Relaxed structures from a DFT study of Ru(cyclo[C(CH(CH3)2)CHCHC(CH2)CHCH])(chd) adsorbed on Ru(0001)

They can include metastable forms and reference structures, such as a clean host or a free molecule. Learned potentials proposed many of the starting structures, and made any amorphous part.

A slab (C16H21Ru101), relaxed in rev-vdW-DF2 with the first 50 atoms held:
138
Lattice="13.5531 0 0 -6.7765 11.7373 0 0 0 25" pbc="T T F"
Ru 0 1.565 6
Ru 2.711 1.565 6
Ru 5.421 1.565 6
Ru 8.132 1.565 6
Ru 10.842 1.565 6
Ru -1.355 3.912 6
Ru 1.355 3.912 6
Ru 4.066 3.912 6
Ru 6.777 3.912 6
Ru 9.487 3.912 6
Ru -2.711 6.26 6
Ru 0 6.26 6
Ru 2.711 6.26 6
Ru 5.421 6.26 6
Ru 8.132 6.26 6
Ru -4.066 8.607 6
Ru -1.355 8.607 6
Ru 1.355 8.607 6
Ru 4.066 8.607 6
Ru 6.776 8.607 6
Ru -5.421 10.955 6
Ru -2.711 10.955 6
Ru 0 10.955 6
Ru 2.711 10.955 6
Ru 5.421 10.955 6
Ru 1.355 0.782 8.138
Ru 4.066 0.782 8.138
Ru 6.777 0.782 8.138
Ru 9.487 0.782 8.138
Ru 12.198 0.782 8.138
Ru 0 3.13 8.138
Ru 2.711 3.13 8.138
Ru 5.421 3.13 8.138
Ru 8.132 3.13 8.138
Ru 10.843 3.13 8.138
Ru -1.355 5.477 8.138
Ru 1.355 5.477 8.138
Ru 4.066 5.477 8.138
Ru 6.777 5.477 8.138
Ru 9.487 5.477 8.138
Ru -2.711 7.825 8.138
Ru 0 7.825 8.138
Ru 2.711 7.825 8.138
Ru 5.421 7.825 8.138
Ru 8.132 7.825 8.138
Ru -4.066 10.172 8.138
Ru -1.355 10.172 8.138
Ru 1.355 10.172 8.138
Ru 4.066 10.172 8.138
Ru 6.777 10.172 8.138
Ru 4.065 3.913 10.243
Ru 0 1.559 10.271
Ru 2.714 1.559 10.267
Ru 5.414 1.565 10.271
Ru 8.132 1.567 10.271
Ru 10.839 1.559 10.268
Ru -1.361 3.899 10.264
Ru 1.352 3.921 10.287
Ru 6.766 3.912 10.276
Ru 9.477 3.909 10.278
Ru -2.707 6.262 10.273
Ru -0.006 6.262 10.295
Ru 2.695 6.251 10.293
Ru 5.423 6.259 10.264
Ru 8.129 6.26 10.272
Ru -4.047 8.596 10.3
Ru -1.352 8.611 10.256
Ru 1.369 8.62 10.252
Ru 4.067 8.608 10.265
Ru 6.777 8.613 10.278
Ru -5.425 10.957 10.289
Ru -2.718 10.959 10.283
Ru 0.003 10.961 10.28
Ru 2.711 10.961 10.269
Ru 5.419 10.957 10.276
Ru 1.334 0.763 12.331
Ru 4.051 0.765 12.335
Ru 6.807 0.782 12.332
Ru 9.491 0.785 12.34
Ru 12.194 0.784 12.341
Ru -0.042 3.091 12.326
Ru 2.68 3.109 12.345
Ru 8.155 3.125 12.335
Ru 10.84 3.133 12.336
Ru 9.459 5.438 12.326
Ru 6.802 5.505 12.349
Ru 8.074 7.811 12.323
Ru 2.713 7.878 12.324
Ru 5.427 7.872 12.325
Ru 0.036 7.964 12.35
Ru -1.335 10.201 12.342
Ru 1.381 10.181 12.332
Ru 4.061 10.17 12.338
Ru 6.762 10.177 12.341
Ru 5.438 3.106 12.413
Ru -1.489 5.381 12.364
Ru 4.077 5.532 12.351
Ru -4.078 10.172 12.372
Ru 1.356 5.461 12.468
Ru -2.753 7.83 12.557
Ru -0.365 6.622 14.191
H -1.002 9.967 14.289
C 5.261 4.78 14.376
C -3.069 9.086 14.393
H -4.01 9.701 14.447
C 4.131 2.614 14.481
C 2.836 3.268 14.483
C 2.76 4.721 14.491
C 3.997 5.479 14.479
H 6.537 0.798 14.575
C 5.374 3.34 14.564
H 6.156 5.372 14.642
C -3.312 7.684 14.646
H 4.134 1.558 14.783
C 1.477 5.373 14.763
H 9.203 7.349 14.77
H 1.997 2.716 14.919
H 7.481 3.184 14.889
H 3.99 6.492 14.893
C -1.865 9.777 15.01
H 0.775 4.677 15.255
H 1.622 6.312 15.342
C -2.282 6.871 15.294
C 6.554 2.842 15.402
H -2.161 10.779 15.355
H -2.575 5.844 15.541
C 6.628 1.328 15.55
H 7.592 1.027 15.984
C -1.196 7.489 15.983
H 5.823 0.947 16.202
C -1.211 8.992 16.163
H -0.195 9.382 16.341
H 6.567 4.584 16.747
C 6.522 3.487 16.799
H -0.765 6.939 16.83
H -1.792 9.206 17.084
H 5.598 3.209 17.331
H 7.379 3.142 17.397

A slab (C16H21Ru101), relaxed in rev-vdW-DF2 with the first 50 atoms held:
138
Lattice="13.5531 0 0 -6.7765 11.7373 0 0 0 25" pbc="T T F"
Ru 0 1.565 6
Ru 2.711 1.565 6
Ru 5.421 1.565 6
Ru 8.132 1.565 6
Ru 10.842 1.565 6
Ru -1.355 3.912 6
Ru 1.355 3.912 6
Ru 4.066 3.912 6
Ru 6.777 3.912 6
Ru 9.487 3.912 6
Ru -2.711 6.26 6
Ru 0 6.26 6
Ru 2.711 6.26 6
Ru 5.421 6.26 6
Ru 8.132 6.26 6
Ru -4.066 8.607 6
Ru -1.355 8.607 6
Ru 1.355 8.607 6
Ru 4.066 8.607 6
Ru 6.776 8.607 6
Ru -5.421 10.955 6
Ru -2.711 10.955 6
Ru 0 10.955 6
Ru 2.711 10.955 6
Ru 5.421 10.955 6
Ru 1.355 0.782 8.138
Ru 4.066 0.782 8.138
Ru 6.777 0.782 8.138
Ru 9.487 0.782 8.138
Ru 12.198 0.782 8.138
Ru 0 3.13 8.138
Ru 2.711 3.13 8.138
Ru 5.421 3.13 8.138
Ru 8.132 3.13 8.138
Ru 10.843 3.13 8.138
Ru -1.355 5.477 8.138
Ru 1.355 5.477 8.138
Ru 4.066 5.477 8.138
Ru 6.777 5.477 8.138
Ru 9.487 5.477 8.138
Ru -2.711 7.825 8.138
Ru 0 7.825 8.138
Ru 2.711 7.825 8.138
Ru 5.421 7.825 8.138
Ru 8.132 7.825 8.138
Ru -4.066 10.172 8.138
Ru -1.355 10.172 8.138
Ru 1.355 10.172 8.138
Ru 4.066 10.172 8.138
Ru 6.777 10.172 8.138
Ru 5.439 10.974 10.239
Ru 0.001 1.567 10.274
Ru 2.705 1.561 10.28
Ru 5.415 1.571 10.287
Ru 8.136 1.567 10.27
Ru 10.843 1.567 10.269
Ru -1.355 3.913 10.279
Ru 1.352 3.908 10.272
Ru 4.066 3.898 10.255
Ru 6.782 3.905 10.265
Ru 9.489 3.912 10.266
Ru 2.704 6.248 10.255
Ru -2.713 6.26 10.274
Ru -0.01 6.259 10.272
Ru 5.419 6.271 10.298
Ru 8.128 6.266 10.265
Ru -4.069 8.609 10.279
Ru -1.363 8.613 10.263
Ru 1.351 8.602 10.285
Ru 4.059 8.612 10.277
Ru 6.761 8.6 10.288
Ru -2.707 10.948 10.281
Ru -5.416 10.954 10.272
Ru 0.001 10.952 10.273
Ru 2.716 10.963 10.268
Ru 1.35 0.782 12.338
Ru 4.056 0.754 12.342
Ru 6.771 0.753 12.334
Ru 12.226 0.787 12.333
Ru 0.001 3.131 12.344
Ru 2.659 3.108 12.339
Ru 8.168 3.157 12.332
Ru 10.847 3.159 12.333
Ru -1.364 5.474 12.343
Ru 1.307 5.485 12.324
Ru 9.521 5.487 12.323
Ru -2.725 7.821 12.342
Ru -0.05 7.807 12.339
Ru 8.165 7.848 12.328
Ru -1.381 10.139 12.326
Ru -4.072 10.173 12.342
Ru 6.806 10.189 12.329
Ru 4.12 10.319 12.336
Ru 9.504 0.83 12.393
Ru 5.418 3.099 12.395
Ru 4.017 5.468 12.37
Ru 6.82 5.487 12.393
Ru 2.56 7.724 12.353
Ru 5.42 7.85 12.444
Ru 1.382 10.152 12.449
Ru 3.472 8.977 14.169
C 8.058 0.012 14.281
H 7.029 0.487 14.298
C 4.181 4.195 14.425
C 6.636 4.268 14.445
C 9.179 0.901 14.549
C 5.426 3.447 14.543
C 4.13 5.627 14.515
C 6.62 5.702 14.534
C 5.351 6.407 14.535
H 4.475 0.697 14.558
H 3.259 3.664 14.708
C 5.308 7.848 14.7
C 1.273 10.37 14.72
H 8.867 1.928 14.781
H 7.572 3.78 14.756
H 0.295 9.877 14.781
H 11.147 0.007 14.864
H 3.213 6.098 14.884
H 7.497 6.221 14.932
H 6.255 8.318 14.993
C 10.3 0.394 15.458
C 4.397 1.274 15.508
H 6.464 1.854 15.509
H 4.528 8.175 15.508
H 3.379 1.689 15.569
C 5.479 2.342 15.607
C 2.311 9.901 15.646
H 10.697 1.242 16.04
H 4.504 0.536 16.319
H 1.946 9.1 16.311
C 3.039 11.013 16.395
C 5.437 2.997 17.003
H 3.89 10.609 16.967
H 6.223 3.759 17.114
H 2.336 11.444 17.137
H 4.464 3.482 17.177
H 5.582 2.239 17.787

A slab (C16H21Ru101), relaxed in rev-vdW-DF2 with the first 50 atoms held:
138
Lattice="13.5531 0 0 -6.7765 11.7373 0 0 0 25" pbc="T T F"
Ru 0 1.565 6
Ru 2.711 1.565 6
Ru 5.421 1.565 6
Ru 8.132 1.565 6
Ru 10.842 1.565 6
Ru -1.355 3.912 6
Ru 1.355 3.912 6
Ru 4.066 3.912 6
Ru 6.777 3.912 6
Ru 9.487 3.912 6
Ru -2.711 6.26 6
Ru 0 6.26 6
Ru 2.711 6.26 6
Ru 5.421 6.26 6
Ru 8.132 6.26 6
Ru -4.066 8.607 6
Ru -1.355 8.607 6
Ru 1.355 8.607 6
Ru 4.066 8.607 6
Ru 6.776 8.607 6
Ru -5.421 10.955 6
Ru -2.711 10.955 6
Ru 0 10.955 6
Ru 2.711 10.955 6
Ru 5.421 10.955 6
Ru 1.355 0.782 8.138
Ru 4.066 0.782 8.138
Ru 6.777 0.782 8.138
Ru 9.487 0.782 8.138
Ru 12.198 0.782 8.138
Ru 0 3.13 8.138
Ru 2.711 3.13 8.138
Ru 5.421 3.13 8.138
Ru 8.132 3.13 8.138
Ru 10.843 3.13 8.138
Ru -1.355 5.477 8.138
Ru 1.355 5.477 8.138
Ru 4.066 5.477 8.138
Ru 6.777 5.477 8.138
Ru 9.487 5.477 8.138
Ru -2.711 7.825 8.138
Ru 0 7.825 8.138
Ru 2.711 7.825 8.138
Ru 5.421 7.825 8.138
Ru 8.132 7.825 8.138
Ru -4.066 10.172 8.138
Ru -1.355 10.172 8.138
Ru 1.355 10.172 8.138
Ru 4.066 10.172 8.138
Ru 6.777 10.172 8.138
Ru 0 1.556 10.267
Ru 2.724 1.575 10.253
Ru 5.426 1.565 10.269
Ru 8.129 1.564 10.267
Ru 10.831 1.581 10.253
Ru -1.342 3.898 10.289
Ru 1.338 3.894 10.303
Ru 4.068 3.913 10.275
Ru 6.774 3.908 10.278
Ru 9.489 3.925 10.27
Ru -2.713 6.252 10.265
Ru -0.001 6.257 10.267
Ru 2.711 6.255 10.279
Ru 5.422 6.258 10.258
Ru 8.132 6.261 10.286
Ru -4.064 8.602 10.291
Ru -1.358 8.607 10.264
Ru 1.354 8.61 10.273
Ru 4.064 8.594 10.262
Ru 6.776 8.603 10.262
Ru -5.419 10.963 10.284
Ru -2.704 10.957 10.267
Ru 0.001 10.957 10.271
Ru 2.705 10.963 10.282
Ru 5.42 10.959 10.272
Ru 4.068 0.789 12.336
Ru 6.782 0.781 12.342
Ru 9.454 0.783 12.335
Ru 2.757 3.139 12.339
Ru 5.428 3.13 12.338
Ru 8.104 3.117 12.329
Ru 6.778 5.445 12.328
Ru 1.381 5.492 12.337
Ru 4.057 5.47 12.33
Ru 2.684 7.806 12.325
Ru -2.711 7.852 12.337
Ru 0.02 7.878 12.321
Ru -3.992 10.192 12.326
Ru -1.345 10.185 12.331
Ru 1.35 10.181 12.332
Ru 4.022 10.155 12.332
Ru 1.489 0.749 12.366
Ru 12.076 0.703 12.369
Ru 10.845 3.113 12.389
Ru -1.327 5.532 12.423
Ru 9.439 5.476 12.35
Ru 5.391 7.834 12.369
Ru 8.136 7.823 12.36
Ru 6.856 10.197 12.449
Ru 0.049 3.109 12.487
C 6.984 8.858 14.227
Ru -0.166 0.605 14.271
C -2.682 4.664 14.35
H 7.825 8.087 14.315
H 4.26 10.06 14.337
C 11.128 3.244 14.546
H 9.829 4.983 14.548
C -0.3 5.198 14.475
C -1.654 5.676 14.548
H -2.647 7.617 14.458
C 5.638 8.312 14.459
C 0.012 3.782 14.601
H 0.51 5.889 14.738
H -0.118 8.016 14.704
C 7.395 10.147 14.79
C -1.06 2.87 14.944
H -5.075 10.295 14.861
H 10.32 2.665 15.007
H 0.987 3.562 15.049
H 5.636 7.327 14.953
C 4.653 9.29 15.074
C -2.024 7.015 15.188
H 3.753 8.761 15.422
C -0.816 7.867 15.555
C 6.558 10.831 15.763
C -0.826 1.803 15.873
H -1.137 8.872 15.864
H 9.664 6.357 16.156
C 5.28 10.135 16.191
H 11.843 1.382 16.366
C -2.928 6.823 16.416
H -0.244 7.411 16.38
H 0.04 1.921 16.539
H 4.542 10.859 16.575
H -6.43 11.248 16.609
H -3.142 7.799 16.878
H 5.52 9.457 17.034
H -2.428 6.188 17.165

A slab (C16H21Ru101), relaxed in rev-vdW-DF2 with the first 50 atoms held:
138
Lattice="13.5531 0 0 -6.7765 11.7373 0 0 0 25" pbc="T T F"
Ru 0 1.565 6
Ru 2.711 1.565 6
Ru 5.421 1.565 6
Ru 8.132 1.565 6
Ru 10.842 1.565 6
Ru -1.355 3.912 6
Ru 1.355 3.912 6
Ru 4.066 3.912 6
Ru 6.777 3.912 6
Ru 9.487 3.912 6
Ru -2.711 6.26 6
Ru 0 6.26 6
Ru 2.711 6.26 6
Ru 5.421 6.26 6
Ru 8.132 6.26 6
Ru -4.066 8.607 6
Ru -1.355 8.607 6
Ru 1.355 8.607 6
Ru 4.066 8.607 6
Ru 6.776 8.607 6
Ru -5.421 10.955 6
Ru -2.711 10.955 6
Ru 0 10.955 6
Ru 2.711 10.955 6
Ru 5.421 10.955 6
Ru 1.355 0.782 8.138
Ru 4.066 0.782 8.138
Ru 6.777 0.782 8.138
Ru 9.487 0.782 8.138
Ru 12.198 0.782 8.138
Ru 0 3.13 8.138
Ru 2.711 3.13 8.138
Ru 5.421 3.13 8.138
Ru 8.132 3.13 8.138
Ru 10.843 3.13 8.138
Ru -1.355 5.477 8.138
Ru 1.355 5.477 8.138
Ru 4.066 5.477 8.138
Ru 6.777 5.477 8.138
Ru 9.487 5.477 8.138
Ru -2.711 7.825 8.138
Ru 0 7.825 8.138
Ru 2.711 7.825 8.138
Ru 5.421 7.825 8.138
Ru 8.132 7.825 8.138
Ru -4.066 10.172 8.138
Ru -1.355 10.172 8.138
Ru 1.355 10.172 8.138
Ru 4.066 10.172 8.138
Ru 6.777 10.172 8.138
Ru 2.733 6.27 10.231
Ru -0.001 1.567 10.268
Ru 2.712 1.557 10.279
Ru 5.418 1.559 10.271
Ru 8.133 1.564 10.274
Ru 10.837 1.556 10.281
Ru -1.358 3.92 10.301
Ru 1.351 3.915 10.267
Ru 4.066 3.909 10.271
Ru 6.779 3.912 10.287
Ru 9.478 3.911 10.268
Ru -2.725 6.269 10.25
Ru -0.002 6.255 10.276
Ru 5.426 6.261 10.268
Ru 8.128 6.258 10.269
Ru -4.073 8.615 10.281
Ru -1.331 8.584 10.293
Ru 1.351 8.604 10.263
Ru 4.071 8.618 10.272
Ru 6.775 8.605 10.277
Ru -5.419 10.96 10.267
Ru -2.71 10.963 10.273
Ru 0.001 10.957 10.264
Ru 2.714 10.957 10.277
Ru 5.423 10.959 10.269
Ru 6.801 0.776 12.331
Ru 9.479 0.772 12.342
Ru 12.174 0.796 12.332
Ru 5.465 3.132 12.326
Ru 8.128 3.121 12.342
Ru 10.828 3.114 12.342
Ru 4.091 5.491 12.318
Ru 6.769 5.479 12.342
Ru 9.483 5.476 12.335
Ru -2.749 7.825 12.32
Ru 2.759 7.822 12.341
Ru 5.445 7.825 12.33
Ru 8.124 7.819 12.337
Ru -4.08 10.145 12.32
Ru -1.39 10.172 12.311
Ru 4.107 10.192 12.333
Ru 6.748 10.155 12.33
Ru 1.34 0.765 12.429
Ru -0.056 3.156 12.386
Ru 2.725 3.161 12.366
Ru -1.517 5.429 12.37
Ru 1.469 5.471 12.365
Ru 1.367 10.198 12.375
Ru 4.083 0.775 12.472
Ru -0.006 7.847 12.487
Ru 0.143 5.415 14.249
H 2.725 7.41 14.278
C 1.007 8.867 14.271
H 1.099 10.008 14.325
C 2.066 0.331 14.527
C 3.975 1.889 14.471
C 3.043 3.012 14.526
C -0.345 8.438 14.539
C 3.515 0.536 14.637
C 1.139 1.431 14.555
H -1.117 9.217 14.598
C 1.64 2.786 14.713
H 4.994 2.116 14.808
H 0.129 1.235 14.926
H 3.442 3.956 14.912
C 2.174 8.16 14.943
H -3.337 9.468 14.887
H -5.104 11.106 14.861
H 2.939 8.899 15.223
H -1.457 11.24 15.18
C -0.6 7.205 15.276
C 0.844 3.802 15.425
H -1.648 6.993 15.513
C -2.474 11.371 15.6
H -0.089 3.379 15.837
C -3.111 10 15.832
C 0.447 6.591 16.028
H 1.451 4.238 16.234
C 1.762 7.322 16.171
H 2.578 6.626 16.427
H -2.438 9.363 16.426
H -4.052 10.09 16.397
H 5.013 1.279 16.884
H 0.155 6.003 16.906
C 4.449 0.34 16.962
H 1.672 8.019 17.029
H 3.456 0.571 17.382
H -1.802 11.424 17.675
